Relaxed structures from a DFT study of W on Ru's site at the coherent twin boundary on (10-12) in Ru (P63/mmc)

They can include metastable forms and reference structures, such as a clean host or a free molecule. Learned potentials proposed many of the starting structures, and made any amorphous part.

A guest at one site (Ru263W), relaxed in r2SCAN:
264
Lattice="8.1128 -6.3332 0 8.1128 6.3332 0 0 0 34.8499" pbc="T T T"
Ru 2.704 -0.399 0.461
Ru 5.409 -0.394 0.461
Ru 8.113 -0.401 0.46
Ru 10.816 -0.394 0.461
Ru 13.521 -0.399 0.461
Ru 8.113 5.927 0.461
Ru 5.395 -4.154 0.986
Ru 10.831 -4.154 0.986
W 8.113 -4.145 0.981
Ru 5.413 2.188 0.978
Ru 8.113 2.185 0.978
Ru 10.813 2.188 0.978
Ru 4.055 -2.138 2.021
Ru 6.751 -2.13 2.02
Ru 9.475 -2.13 2.02
Ru 12.17 -2.138 2.021
Ru 6.763 4.193 2.017
Ru 9.463 4.193 2.017
Ru 1.366 0.449 2.564
Ru 14.86 0.449 2.564
Ru 4.055 0.455 2.561
Ru 6.767 0.463 2.561
Ru 9.458 0.463 2.561
Ru 12.17 0.455 2.561
Ru 5.411 -3.86 3.617
Ru 8.113 -3.861 3.63
Ru 10.815 -3.86 3.617
Ru 5.407 2.472 3.618
Ru 8.113 2.476 3.618
Ru 10.819 2.472 3.618
Ru 2.705 -1.277 4.121
Ru 5.408 -1.271 4.122
Ru 8.113 -1.276 4.105
Ru 10.818 -1.271 4.122
Ru 13.521 -1.277 4.121
Ru 8.113 5.064 4.112
Ru 1.352 0.72 5.194
Ru 4.055 0.72 5.193
Ru 6.761 0.719 5.191
Ru 9.465 0.719 5.191
Ru 12.171 0.72 5.193
Ru 14.873 0.72 5.194
Ru 4.054 -3.031 5.722
Ru 6.756 -3.027 5.732
Ru 9.47 -3.027 5.732
Ru 12.171 -3.031 5.722
Ru 6.76 3.299 5.722
Ru 9.466 3.299 5.722
Ru 2.704 -1.038 6.697
Ru 5.408 -1.031 6.693
Ru 8.113 -1.034 6.692
Ru 10.818 -1.031 6.693
Ru 13.522 -1.038 6.697
Ru 8.113 5.298 6.691
Ru 8.113 -4.636 7.335
Ru 2.704 1.692 7.336
Ru 5.408 1.694 7.333
Ru 8.113 1.689 7.328
Ru 10.817 1.694 7.333
Ru 13.522 1.692 7.336
Ru 4.056 -2.746 8.642
Ru 6.761 -2.747 8.644
Ru 9.465 -2.747 8.644
Ru 12.17 -2.746 8.642
Ru 1.35 -0.158 8.643
Ru 4.058 -0.157 8.644
Ru 6.758 -0.158 8.643
Ru 9.467 -0.158 8.643
Ru 12.167 -0.157 8.644
Ru 14.875 -0.158 8.643
Ru 6.761 3.586 8.644
Ru 9.465 3.586 8.644
Ru 8.113 -4.638 9.953
Ru 2.704 1.694 9.953
Ru 5.409 1.695 9.952
Ru 8.113 1.693 9.953
Ru 10.817 1.695 9.952
Ru 13.522 1.694 9.953
Ru 2.704 -1.036 10.592
Ru 5.408 -1.035 10.594
Ru 8.113 -1.034 10.592
Ru 10.817 -1.035 10.594
Ru 13.521 -1.036 10.592
Ru 8.113 5.298 10.594
Ru 4.056 -3.033 11.561
Ru 6.761 -3.033 11.562
Ru 9.465 -3.033 11.562
Ru 12.169 -3.033 11.561
Ru 6.761 3.3 11.561
Ru 9.465 3.3 11.561
Ru 1.352 0.719 12.093
Ru 4.056 0.719 12.093
Ru 6.761 0.719 12.093
Ru 9.465 0.719 12.093
Ru 12.169 0.719 12.093
Ru 14.874 0.719 12.093
Ru 2.704 -1.271 13.171
Ru 5.409 -1.271 13.171
Ru 8.113 -1.271 13.171
Ru 10.817 -1.271 13.171
Ru 13.521 -1.271 13.171
Ru 8.113 5.062 13.171
Ru 5.408 -3.86 13.666
Ru 8.113 -3.86 13.665
Ru 10.817 -3.86 13.666
Ru 5.409 2.473 13.665
Ru 8.113 2.474 13.665
Ru 10.817 2.473 13.665
Ru 1.352 0.455 14.723
Ru 4.056 0.455 14.723
Ru 6.761 0.455 14.723
Ru 9.465 0.455 14.723
Ru 12.169 0.455 14.723
Ru 14.873 0.455 14.723
Ru 4.056 -2.138 15.263
Ru 6.761 -2.138 15.263
Ru 9.465 -2.138 15.263
Ru 12.169 -2.138 15.263
Ru 6.761 4.195 15.263
Ru 9.465 4.195 15.263
Ru 5.408 -4.147 16.3
Ru 8.113 -4.147 16.3
Ru 10.817 -4.147 16.3
Ru 5.409 2.186 16.3
Ru 8.113 2.187 16.3
Ru 10.817 2.186 16.3
Ru 2.704 -0.398 16.819
Ru 5.409 -0.397 16.819
Ru 8.113 -0.398 16.819
Ru 10.817 -0.397 16.819
Ru 13.521 -0.398 16.819
Ru 8.113 5.936 16.819
Ru 4.056 -2.418 17.886
Ru 6.761 -2.418 17.886
Ru 9.465 -2.418 17.886
Ru 12.169 -2.418 17.886
Ru 6.761 3.916 17.886
Ru 9.465 3.916 17.886
Ru 6.761 -5.002 18.405
Ru 9.465 -5.002 18.405
Ru 4.056 1.331 18.405
Ru 6.761 1.331 18.405
Ru 9.465 1.331 18.405
Ru 12.169 1.331 18.405
Ru 2.704 -0.677 19.441
Ru 5.409 -0.677 19.441
Ru 8.113 -0.677 19.441
Ru 10.817 -0.677 19.441
Ru 13.521 -0.677 19.441
Ru 8.113 5.656 19.442
Ru 5.409 -3.27 19.982
Ru 8.113 -3.27 19.982
Ru 10.817 -3.27 19.982
Ru 5.409 3.063 19.982
Ru 8.113 3.063 19.982
Ru 10.817 3.063 19.982
Ru 1.352 1.045 21.04
Ru 4.056 1.045 21.04
Ru 6.761 1.045 21.039
Ru 9.465 1.045 21.039
Ru 12.169 1.045 21.04
Ru 14.874 1.045 21.04
Ru 4.056 -1.544 21.534
Ru 6.761 -1.544 21.534
Ru 9.465 -1.544 21.534
Ru 12.169 -1.544 21.534
Ru 6.761 4.789 21.534
Ru 9.465 4.789 21.534
Ru 5.409 -3.534 22.612
Ru 8.113 -3.534 22.612
Ru 10.817 -3.534 22.612
Ru 5.409 2.799 22.612
Ru 8.113 2.799 22.612
Ru 10.817 2.799 22.612
Ru 8.113 -6.116 23.144
Ru 2.704 0.218 23.143
Ru 5.408 0.217 23.144
Ru 8.113 0.217 23.143
Ru 10.817 0.217 23.144
Ru 13.521 0.218 23.143
Ru 4.056 -1.78 24.112
Ru 6.76 -1.78 24.112
Ru 9.465 -1.78 24.112
Ru 12.169 -1.78 24.112
Ru 6.761 4.553 24.112
Ru 9.465 4.553 24.112
Ru 6.76 -4.509 24.753
Ru 9.465 -4.509 24.753
Ru 4.056 1.824 24.752
Ru 6.761 1.825 24.752
Ru 9.465 1.825 24.752
Ru 12.169 1.824 24.752
Ru 5.409 -2.657 26.062
Ru 8.113 -2.657 26.061
Ru 10.817 -2.657 26.062
Ru 2.704 -0.068 26.062
Ru 5.409 -0.068 26.06
Ru 8.113 -0.067 26.061
Ru 10.817 -0.068 26.06
Ru 13.521 -0.068 26.062
Ru 5.409 3.676 26.062
Ru 8.113 3.676 26.062
Ru 10.817 3.676 26.062
Ru 8.113 6.265 26.06
Ru 6.761 -4.51 27.371
Ru 9.465 -4.51 27.371
Ru 4.057 1.823 27.371
Ru 6.761 1.823 27.37
Ru 9.465 1.823 27.37
Ru 12.169 1.823 27.371
Ru 4.056 -1.781 28.011
Ru 6.761 -1.781 28.012
Ru 9.465 -1.781 28.012
Ru 12.17 -1.781 28.011
Ru 6.761 4.554 28.012
Ru 9.465 4.554 28.012
Ru 8.113 -6.116 28.98
Ru 2.707 0.218 28.978
Ru 5.409 0.216 28.981
Ru 8.113 0.218 28.98
Ru 10.817 0.216 28.981
Ru 13.519 0.218 28.978
Ru 5.409 -3.532 29.509
Ru 8.113 -3.535 29.513
Ru 10.816 -3.532 29.509
Ru 5.408 2.797 29.514
Ru 8.113 2.802 29.514
Ru 10.817 2.797 29.514
Ru 4.056 -1.546 30.587
Ru 6.761 -1.544 30.591
Ru 9.465 -1.544 30.591
Ru 12.17 -1.546 30.587
Ru 6.761 4.789 30.591
Ru 9.465 4.789 30.591
Ru 1.348 1.043 31.076
Ru 4.058 1.04 31.087
Ru 6.759 1.046 31.084
Ru 9.466 1.046 31.084
Ru 12.168 1.04 31.087
Ru 14.877 1.043 31.076
Ru 5.408 -3.271 32.14
Ru 8.113 -3.271 32.146
Ru 10.818 -3.271 32.14
Ru 5.407 3.063 32.145
Ru 8.113 3.064 32.141
Ru 10.818 3.063 32.145
Ru 2.706 -0.685 32.682
Ru 5.404 -0.673 32.68
Ru 8.113 -0.679 32.686
Ru 10.822 -0.673 32.68
Ru 13.52 -0.685 32.682
Ru 8.113 5.663 32.69
Ru 6.753 -5.002 33.714
Ru 9.473 -5.002 33.714
Ru 4.054 1.331 33.721
Ru 6.762 1.329 33.721
Ru 9.463 1.329 33.721
Ru 12.171 1.331 33.721
Ru 4.058 -2.419 34.243
Ru 6.761 -2.407 34.233
Ru 9.464 -2.407 34.233
Ru 12.168 -2.419 34.243
Ru 6.758 3.91 34.236
Ru 9.467 3.91 34.236

A guest at one site (Ru263W), relaxed in r2SCAN:
264
Lattice="8.1128 -6.3332 0 8.1128 6.3332 0 0 0 34.8499" pbc="T T T"
Ru 2.7 -0.399 0.462
Ru 5.394 -0.392 0.454
W 8.113 -0.397 0.461
Ru 10.831 -0.392 0.454
Ru 13.526 -0.399 0.462
Ru 8.113 5.936 0.463
Ru 5.408 -4.149 0.98
Ru 8.113 -4.145 0.981
Ru 10.817 -4.149 0.98
Ru 5.408 2.186 0.98
Ru 8.113 2.197 0.98
Ru 10.817 2.186 0.98
Ru 6.761 -2.152 2.029
Ru 9.465 -2.152 2.029
Ru 4.057 -2.138 2.018
Ru 12.169 -2.138 2.018
Ru 6.756 4.199 2.025
Ru 9.469 4.199 2.025
Ru 1.349 0.457 2.562
Ru 4.058 0.454 2.561
Ru 6.75 0.456 2.565
Ru 9.475 0.456 2.565
Ru 12.168 0.454 2.561
Ru 14.876 0.457 2.562
Ru 5.405 -3.864 3.624
Ru 8.113 -3.858 3.618
Ru 10.821 -3.864 3.624
Ru 5.405 2.482 3.621
Ru 8.113 2.465 3.612
Ru 10.821 2.482 3.621
Ru 2.705 -1.269 4.112
Ru 5.408 -1.27 4.115
Ru 8.113 -1.269 4.11
Ru 10.818 -1.27 4.115
Ru 13.52 -1.269 4.112
Ru 8.113 5.061 4.113
Ru 1.354 0.716 5.194
Ru 4.056 0.723 5.191
Ru 6.763 0.718 5.2
Ru 9.462 0.718 5.2
Ru 12.17 0.723 5.191
Ru 14.872 0.716 5.194
Ru 4.056 -3.033 5.729
Ru 6.761 -3.034 5.724
Ru 9.464 -3.034 5.724
Ru 12.17 -3.033 5.729
Ru 6.76 3.299 5.722
Ru 9.466 3.299 5.722
Ru 2.705 -1.035 6.691
Ru 5.408 -1.038 6.695
Ru 8.113 -1.033 6.69
Ru 10.818 -1.038 6.695
Ru 13.521 -1.035 6.691
Ru 8.113 5.294 6.69
Ru 8.113 -4.638 7.334
Ru 2.704 1.695 7.335
Ru 5.407 1.696 7.336
Ru 8.113 1.696 7.333
Ru 10.819 1.696 7.336
Ru 13.522 1.695 7.335
Ru 4.057 -2.747 8.643
Ru 6.76 -2.748 8.643
Ru 9.465 -2.748 8.643
Ru 12.169 -2.747 8.643
Ru 1.35 -0.158 8.641
Ru 4.057 -0.158 8.642
Ru 6.761 -0.158 8.643
Ru 9.465 -0.158 8.643
Ru 12.168 -0.158 8.642
Ru 14.876 -0.158 8.641
Ru 6.76 3.586 8.644
Ru 9.466 3.586 8.644
Ru 8.113 -4.64 9.952
Ru 2.704 1.693 9.954
Ru 5.409 1.694 9.952
Ru 8.113 1.694 9.951
Ru 10.817 1.694 9.952
Ru 13.521 1.693 9.954
Ru 2.704 -1.034 10.591
Ru 5.408 -1.034 10.593
Ru 8.113 -1.035 10.592
Ru 10.817 -1.034 10.593
Ru 13.522 -1.034 10.591
Ru 8.113 5.298 10.592
Ru 4.056 -3.032 11.561
Ru 6.761 -3.032 11.561
Ru 9.465 -3.032 11.561
Ru 12.169 -3.032 11.561
Ru 6.761 3.301 11.561
Ru 9.465 3.301 11.561
Ru 1.352 0.72 12.092
Ru 4.056 0.72 12.092
Ru 6.761 0.72 12.092
Ru 9.465 0.72 12.092
Ru 12.169 0.72 12.092
Ru 14.874 0.72 12.092
Ru 2.704 -1.27 13.17
Ru 5.409 -1.27 13.171
Ru 8.113 -1.27 13.171
Ru 10.817 -1.27 13.171
Ru 13.521 -1.27 13.17
Ru 8.113 5.063 13.17
Ru 5.409 -3.859 13.665
Ru 8.113 -3.859 13.665
Ru 10.817 -3.859 13.665
Ru 5.408 2.474 13.665
Ru 8.113 2.474 13.665
Ru 10.817 2.474 13.665
Ru 1.352 0.455 14.722
Ru 4.056 0.455 14.722
Ru 6.761 0.455 14.722
Ru 9.465 0.455 14.722
Ru 12.169 0.455 14.722
Ru 14.873 0.455 14.722
Ru 4.056 -2.138 15.263
Ru 6.761 -2.138 15.263
Ru 9.465 -2.138 15.263
Ru 12.169 -2.138 15.263
Ru 6.761 4.195 15.263
Ru 9.465 4.195 15.263
Ru 5.409 -4.146 16.3
Ru 8.113 -4.147 16.3
Ru 10.817 -4.146 16.3
Ru 5.409 2.187 16.3
Ru 8.113 2.187 16.3
Ru 10.817 2.187 16.3
Ru 2.704 -0.397 16.819
Ru 5.409 -0.397 16.819
Ru 8.113 -0.397 16.819
Ru 10.817 -0.397 16.819
Ru 13.521 -0.397 16.819
Ru 8.113 5.936 16.819
Ru 4.056 -2.417 17.885
Ru 6.761 -2.417 17.885
Ru 9.465 -2.417 17.885
Ru 12.169 -2.417 17.885
Ru 6.761 3.916 17.885
Ru 9.465 3.916 17.885
Ru 6.761 -5.002 18.405
Ru 9.465 -5.002 18.405
Ru 4.056 1.332 18.404
Ru 6.761 1.332 18.404
Ru 9.465 1.332 18.404
Ru 12.169 1.332 18.404
Ru 2.704 -0.677 19.442
Ru 5.409 -0.677 19.441
Ru 8.113 -0.677 19.441
Ru 10.817 -0.677 19.441
Ru 13.521 -0.677 19.442
Ru 8.113 5.656 19.442
Ru 5.409 -3.27 19.982
Ru 8.113 -3.27 19.982
Ru 10.817 -3.27 19.982
Ru 5.409 3.063 19.982
Ru 8.113 3.063 19.982
Ru 10.817 3.063 19.982
Ru 1.352 1.045 21.04
Ru 4.056 1.045 21.039
Ru 6.761 1.045 21.039
Ru 9.465 1.045 21.039
Ru 12.169 1.045 21.039
Ru 14.874 1.045 21.04
Ru 4.056 -1.544 21.534
Ru 6.761 -1.544 21.534
Ru 9.465 -1.544 21.534
Ru 12.169 -1.544 21.534
Ru 6.761 4.789 21.534
Ru 9.465 4.789 21.534
Ru 5.409 -3.534 22.612
Ru 8.113 -3.534 22.612
Ru 10.817 -3.534 22.612
Ru 5.408 2.799 22.612
Ru 8.113 2.799 22.612
Ru 10.817 2.799 22.612
Ru 8.113 -6.116 23.144
Ru 2.704 0.217 23.144
Ru 5.408 0.218 23.143
Ru 8.113 0.218 23.143
Ru 10.817 0.218 23.143
Ru 13.521 0.217 23.144
Ru 4.056 -1.78 24.112
Ru 6.761 -1.78 24.112
Ru 9.465 -1.78 24.112
Ru 12.169 -1.78 24.112
Ru 6.761 4.553 24.112
Ru 9.465 4.553 24.112
Ru 6.76 -4.509 24.753
Ru 9.466 -4.509 24.753
Ru 4.056 1.824 24.753
Ru 6.76 1.824 24.753
Ru 9.465 1.824 24.753
Ru 12.169 1.824 24.753
Ru 5.409 -2.657 26.062
Ru 8.113 -2.658 26.061
Ru 10.817 -2.657 26.062
Ru 2.704 -0.068 26.062
Ru 5.409 -0.068 26.061
Ru 8.113 -0.069 26.062
Ru 10.817 -0.068 26.061
Ru 13.522 -0.068 26.062
Ru 5.409 3.676 26.062
Ru 8.113 3.676 26.062
Ru 10.817 3.676 26.062
Ru 8.113 6.264 26.06
Ru 6.76 -4.511 27.371
Ru 9.466 -4.511 27.371
Ru 4.057 1.824 27.371
Ru 6.761 1.823 27.371
Ru 9.465 1.823 27.371
Ru 12.169 1.824 27.371
Ru 4.056 -1.781 28.013
Ru 6.761 -1.78 28.01
Ru 9.465 -1.78 28.01
Ru 12.17 -1.781 28.013
Ru 6.762 4.555 28.012
Ru 9.463 4.555 28.012
Ru 8.113 -6.111 28.985
Ru 2.704 0.218 28.981
Ru 5.408 0.219 28.978
Ru 8.113 0.217 28.979
Ru 10.817 0.219 28.978
Ru 13.521 0.218 28.981
Ru 5.409 -3.535 29.511
Ru 8.113 -3.534 29.513
Ru 10.817 -3.535 29.511
Ru 5.409 2.801 29.508
Ru 8.113 2.798 29.515
Ru 10.817 2.801 29.508
Ru 6.754 -1.55 30.586
Ru 9.471 -1.55 30.586
Ru 4.055 -1.548 30.593
Ru 12.171 -1.548 30.593
Ru 6.76 4.789 30.591
Ru 9.466 4.789 30.591
Ru 1.351 1.046 31.087
Ru 4.058 1.042 31.085
Ru 6.759 1.043 31.083
Ru 9.466 1.043 31.083
Ru 12.168 1.042 31.085
Ru 14.875 1.046 31.087
Ru 5.407 -3.271 32.134
Ru 10.819 -3.271 32.134
Ru 5.407 3.068 32.139
Ru 8.113 3.061 32.145
Ru 10.818 3.068 32.139
Ru 8.113 -3.262 32.151
Ru 2.705 -0.676 32.684
Ru 5.41 -0.678 32.686
Ru 8.113 -0.674 32.672
Ru 10.816 -0.678 32.686
Ru 13.521 -0.676 32.684
Ru 8.113 5.653 32.685
Ru 6.767 -5.011 33.721
Ru 9.459 -5.011 33.721
Ru 4.057 1.329 33.723
Ru 6.746 1.335 33.718
Ru 9.48 1.335 33.718
Ru 12.169 1.329 33.723
Ru 4.056 -2.42 34.24
Ru 6.754 -2.426 34.241
Ru 9.472 -2.426 34.241
Ru 12.17 -2.42 34.24
Ru 6.762 3.916 34.244
Ru 9.463 3.916 34.244
